Relaxed structures from a DFT study of Al(CH3CH(CH2)CH3) adsorbed on Al/Sc-terminated Al3Sc(111)

They can include metastable forms and reference structures, such as a clean host or a free molecule. Learned potentials proposed many of the starting structures, and made any amorphous part.

A slab (Al49C4H9Sc16), relaxed in rev-vdW-DF2 with the first 32 atoms held:
78
Lattice="11.5808 0 0 -5.7904 10.0292 0 0 0 25" pbc="T T F"
Sc 0 0 6
Al 2.895 0 6
Sc 5.79 0 6
Al 8.686 0 6
Al -1.448 2.507 6
Al 1.448 2.507 6
Al 4.343 2.507 6
Al 7.238 2.507 6
Sc -2.895 5.015 6
Al 0 5.015 6
Sc 2.895 5.015 6
Al 5.79 5.015 6
Al -4.343 7.522 6
Al -1.448 7.522 6
Al 1.448 7.522 6
Al 4.343 7.522 6
Al 1.448 0.836 8.364
Al 4.343 0.836 8.364
Al 7.238 0.836 8.364
Al 10.133 0.836 8.364
Sc 0 3.343 8.364
Al 2.895 3.343 8.364
Sc 5.79 3.343 8.364
Al 8.686 3.343 8.364
Al -1.448 5.85 8.364
Al 1.448 5.85 8.364
Al 4.343 5.85 8.364
Al 7.238 5.85 8.364
Sc -2.895 8.358 8.364
Al 0 8.358 8.364
Sc 2.895 8.358 8.364
Al 5.79 8.358 8.364
Sc 2.899 1.677 10.698
Sc 8.678 1.675 10.698
Sc 0.003 6.69 10.709
Sc 5.788 6.683 10.697
Al -0.003 1.712 10.776
Al 5.788 1.7 10.795
Al -1.447 4.168 10.762
Al 1.442 4.165 10.76
Al 4.361 4.171 10.793
Al 7.218 4.172 10.802
Al -2.908 6.698 10.762
Al 2.904 6.705 10.77
Al -4.315 9.179 10.771
Al -1.465 9.201 10.759
Al 1.463 9.197 10.768
Al 4.31 9.178 10.774
Sc 11.579 0 13.051
Al 0.003 4.802 13.092
Sc -2.858 5.037 13.142
Sc 2.869 5.029 13.118
Al -1.624 7.635 13.093
Sc -0.001 10.006 13.113
Al 2.865 0.027 13.238
Al 8.699 0.025 13.245
Al 10.121 2.478 13.245
Al 4.38 7.527 13.248
Al 7.203 7.54 13.228
Al 1.613 7.624 13.167
Al 1.463 2.467 13.252
Al 4.361 2.527 13.251
Al 7.226 2.521 13.262
Al 5.787 4.995 13.252
Al -0.057 6.647 14.915
H -2.796 5.622 15.617
H -2.491 8.054 16.229
H -2.103 4.309 16.632
C -2.603 5.289 16.662
C -0.308 6.386 16.878
H 7.99 5.165 17.131
H 0.197 5.429 17.105
C -2.429 7.724 17.281
C -1.763 6.35 17.38
H 0.259 7.172 17.409
H -3.454 7.703 17.682
H -1.859 8.485 17.837
H -1.739 6.066 18.451

A slab (Al49C4H9Sc16), relaxed in rev-vdW-DF2 with the first 32 atoms held:
78
Lattice="11.5808 0 0 -5.7904 10.0292 0 0 0 25" pbc="T T F"
Sc 0 0 6
Al 2.895 0 6
Sc 5.79 0 6
Al 8.686 0 6
Al -1.448 2.507 6
Al 1.448 2.507 6
Al 4.343 2.507 6
Al 7.238 2.507 6
Sc -2.895 5.015 6
Al 0 5.015 6
Sc 2.895 5.015 6
Al 5.79 5.015 6
Al -4.343 7.522 6
Al -1.448 7.522 6
Al 1.448 7.522 6
Al 4.343 7.522 6
Al 1.448 0.836 8.364
Al 4.343 0.836 8.364
Al 7.238 0.836 8.364
Al 10.133 0.836 8.364
Sc 0 3.343 8.364
Al 2.895 3.343 8.364
Sc 5.79 3.343 8.364
Al 8.686 3.343 8.364
Al -1.448 5.85 8.364
Al 1.448 5.85 8.364
Al 4.343 5.85 8.364
Al 7.238 5.85 8.364
Sc -2.895 8.358 8.364
Al 0 8.358 8.364
Sc 2.895 8.358 8.364
Al 5.79 8.358 8.364
Sc 2.899 1.676 10.698
Sc 8.678 1.674 10.697
Sc 0.003 6.689 10.71
Sc 5.788 6.683 10.698
Al -0.003 1.711 10.776
Al 5.787 1.7 10.794
Al -1.449 4.168 10.759
Al 1.443 4.164 10.759
Al 4.36 4.171 10.794
Al 7.217 4.172 10.802
Al -2.908 6.699 10.765
Al 2.904 6.705 10.771
Al -4.316 9.178 10.771
Al -1.465 9.2 10.761
Al 1.463 9.196 10.768
Al 4.31 9.178 10.774
Sc 11.578 0 13.051
Al 0.004 4.798 13.086
Sc -2.857 5.037 13.144
Sc 2.867 5.028 13.121
Al -1.622 7.633 13.095
Sc -0.002 10.007 13.111
Al 2.865 0.025 13.24
Al 8.697 0.024 13.245
Al 10.121 2.476 13.236
Al 4.379 7.526 13.248
Al 7.203 7.54 13.234
Al 1.608 7.623 13.173
Al 1.464 2.465 13.25
Al 4.361 2.527 13.251
Al 7.225 2.519 13.258
Al 5.787 4.994 13.254
Al -0.055 6.623 14.917
H -2.357 4.784 15.584
H -0.136 3.835 16.275
H -3.159 6.089 16.53
C -2.58 5.157 16.61
C -0.468 6.573 16.87
H 8.369 4.389 17.081
H -1.038 7.5 17.063
C -0.421 4.072 17.315
C -1.261 5.35 17.367
H 0.478 6.665 17.432
H -0.979 3.209 17.71
H 0.505 4.178 17.9
H -1.528 5.534 18.427

A slab (Al49C4H9Sc16), relaxed in rev-vdW-DF2 with the first 32 atoms held:
78
Lattice="11.5808 0 0 -5.7904 10.0292 0 0 0 25" pbc="T T F"
Sc 0 0 6
Al 2.895 0 6
Sc 5.79 0 6
Al 8.686 0 6
Al -1.448 2.507 6
Al 1.448 2.507 6
Al 4.343 2.507 6
Al 7.238 2.507 6
Sc -2.895 5.015 6
Al 0 5.015 6
Sc 2.895 5.015 6
Al 5.79 5.015 6
Al -4.343 7.522 6
Al -1.448 7.522 6
Al 1.448 7.522 6
Al 4.343 7.522 6
Al 1.448 0.836 8.364
Al 4.343 0.836 8.364
Al 7.238 0.836 8.364
Al 10.133 0.836 8.364
Sc 0 3.343 8.364
Al 2.895 3.343 8.364
Sc 5.79 3.343 8.364
Al 8.686 3.343 8.364
Al -1.448 5.85 8.364
Al 1.448 5.85 8.364
Al 4.343 5.85 8.364
Al 7.238 5.85 8.364
Sc -2.895 8.358 8.364
Al 0 8.358 8.364
Sc 2.895 8.358 8.364
Al 5.79 8.358 8.364
Sc 2.895 1.671 10.726
Sc 8.672 1.667 10.703
Sc -0.003 6.699 10.706
Sc 5.787 6.688 10.706
Al -0.004 1.703 10.77
Al 5.785 1.711 10.774
Al -1.433 4.171 10.763
Al 1.418 4.167 10.772
Al 4.364 4.176 10.769
Al 7.208 4.173 10.779
Al -2.905 6.716 10.781
Al 2.899 6.715 10.768
Al -4.33 9.177 10.769
Al -1.484 9.178 10.774
Al 1.472 9.178 10.769
Al 4.319 9.175 10.768
Sc -0.001 0.015 13.091
Sc 5.787 0.002 13.062
Al 9.987 2.42 13.106
Sc -2.867 4.997 13.123
Sc 2.882 5.008 13.091
Al 0.001 5.185 13.118
Al 1.604 2.418 13.198
Al 4.404 2.54 13.232
Al 7.186 2.519 13.232
Al 5.79 5.008 13.249
Al 4.339 7.524 13.246
Al -1.482 7.56 13.241
Al 1.486 7.563 13.234
Al -2.893 9.959 13.231
Al 2.878 9.973 13.23
Al -4.336 7.525 13.251
Al -0.071 3.369 14.957
H 8.829 4.449 15.686
H 9.066 1.978 16.238
C -2.575 4.731 16.748
H -2.068 5.707 16.766
C -0.298 3.591 16.923
H 0.222 4.533 17.174
H 8.013 4.841 17.209
C 9.141 2.276 17.299
H 0.258 2.784 17.432
C -1.751 3.636 17.433
H 8.119 2.304 17.708
H 9.7 1.49 17.828
H -1.716 3.888 18.511

A slab (Al49C4H9Sc16), relaxed in rev-vdW-DF2 with the first 32 atoms held:
78
Lattice="11.5808 0 0 -5.7904 10.0292 0 0 0 25" pbc="T T F"
Sc 0 0 6
Al 2.895 0 6
Sc 5.79 0 6
Al 8.686 0 6
Al -1.448 2.507 6
Al 1.448 2.507 6
Al 4.343 2.507 6
Al 7.238 2.507 6
Sc -2.895 5.015 6
Al 0 5.015 6
Sc 2.895 5.015 6
Al 5.79 5.015 6
Al -4.343 7.522 6
Al -1.448 7.522 6
Al 1.448 7.522 6
Al 4.343 7.522 6
Al 1.448 0.836 8.364
Al 4.343 0.836 8.364
Al 7.238 0.836 8.364
Al 10.133 0.836 8.364
Sc 0 3.343 8.364
Al 2.895 3.343 8.364
Sc 5.79 3.343 8.364
Al 8.686 3.343 8.364
Al -1.448 5.85 8.364
Al 1.448 5.85 8.364
Al 4.343 5.85 8.364
Al 7.238 5.85 8.364
Sc -2.895 8.358 8.364
Al 0 8.358 8.364
Sc 2.895 8.358 8.364
Al 5.79 8.358 8.364
Sc 2.892 1.668 10.696
Sc 8.688 1.675 10.71
Sc -0.008 6.689 10.698
Sc 5.794 6.691 10.698
Al 0.009 1.69 10.77
Al 5.777 1.683 10.762
Al -1.432 4.182 10.768
Al 1.415 4.163 10.774
Al 4.37 4.164 10.771
Al 7.221 4.186 10.76
Al -2.898 6.715 10.795
Al 2.893 6.726 10.776
Al -4.325 9.185 10.793
Al -1.468 9.186 10.802
Al 1.448 9.182 10.761
Al 4.338 9.179 10.759
Sc 5.829 0.021 13.144
Sc 11.554 0.013 13.118
Al 7.061 2.62 13.094
Sc 2.893 5.014 13.051
Sc 8.684 4.991 13.114
Al 2.899 9.815 13.087
Al 1.484 2.511 13.247
Al 4.308 2.524 13.227
Al -1.284 2.607 13.171
Al 0.013 5.038 13.245
Al 5.76 5.041 13.238
Al 1.437 7.49 13.242
Al -4.324 7.541 13.251
Al -1.459 7.534 13.261
Al 4.358 7.481 13.252
Al -2.898 10.008 13.251
Al 8.623 1.625 14.915
H 5.87 0.579 15.58
H 6.163 2.981 16.265
H 0.809 9.263 16.529
C 6.08 0.2 16.607
C 8.361 1.323 16.871
H 5.099 0.036 17.077
H 8.882 0.369 17.078
C 6.219 2.615 17.306
C 6.904 1.248 17.363
H 8.91 2.104 17.425
H 5.19 2.564 17.695
H 6.771 3.364 17.894
H 6.927 0.928 18.424

A slab (Al49C4H9Sc16), relaxed in rev-vdW-DF2 with the first 32 atoms held:
78
Lattice="11.5808 0 0 -5.7904 10.0292 0 0 0 25" pbc="T T F"
Sc 0 0 6
Al 2.895 0 6
Sc 5.79 0 6
Al 8.686 0 6
Al -1.448 2.507 6
Al 1.448 2.507 6
Al 4.343 2.507 6
Al 7.238 2.507 6
Sc -2.895 5.015 6
Al 0 5.015 6
Sc 2.895 5.015 6
Al 5.79 5.015 6
Al -4.343 7.522 6
Al -1.448 7.522 6
Al 1.448 7.522 6
Al 4.343 7.522 6
Al 1.448 0.836 8.364
Al 4.343 0.836 8.364
Al 7.238 0.836 8.364
Al 10.133 0.836 8.364
Sc 0 3.343 8.364
Al 2.895 3.343 8.364
Sc 5.79 3.343 8.364
Al 8.686 3.343 8.364
Al -1.448 5.85 8.364
Al 1.448 5.85 8.364
Al 4.343 5.85 8.364
Al 7.238 5.85 8.364
Sc -2.895 8.358 8.364
Al 0 8.358 8.364
Sc 2.895 8.358 8.364
Al 5.79 8.358 8.364
Sc 2.898 1.676 10.698
Sc 8.679 1.675 10.697
Sc 0.003 6.691 10.712
Sc 5.789 6.682 10.697
Al -0.002 1.711 10.775
Al 5.787 1.698 10.796
Al -1.448 4.168 10.761
Al 1.441 4.165 10.759
Al 4.361 4.17 10.793
Al 7.216 4.171 10.799
Al -2.908 6.699 10.765
Al 2.906 6.704 10.766
Al -4.316 9.178 10.771
Al -1.466 9.199 10.766
Al 1.463 9.199 10.766
Al 4.31 9.178 10.774
Sc 0 0 13.05
Al 0 4.806 13.086
Sc -2.865 5.03 13.139
Sc 2.867 5.03 13.116
Al -1.624 7.627 13.113
Sc 0 10.002 13.118
Al 2.866 0.025 13.237
Al 8.703 0.03 13.245
Al 10.124 2.478 13.242
Al 4.386 7.525 13.246
Al 7.205 7.537 13.233
Al 1.629 7.63 13.156
Al 1.462 2.469 13.253
Al 4.359 2.526 13.251
Al 7.223 2.516 13.255
Al 5.784 4.991 13.251
Al -0.011 6.657 14.913
H -2.62 5.561 15.555
H -0.652 4.121 16.319
H 8.473 4.127 16.528
C -2.555 5.078 16.555
C -0.292 6.194 16.831
C -1.099 4.889 16.983
H -3.083 5.767 17.236
H 0.704 6.085 17.296
H -0.799 7.022 17.359
C -1.037 4.349 18.416
H -1.602 3.409 18.514
H 0.002 4.155 18.719
H -1.465 5.078 19.123
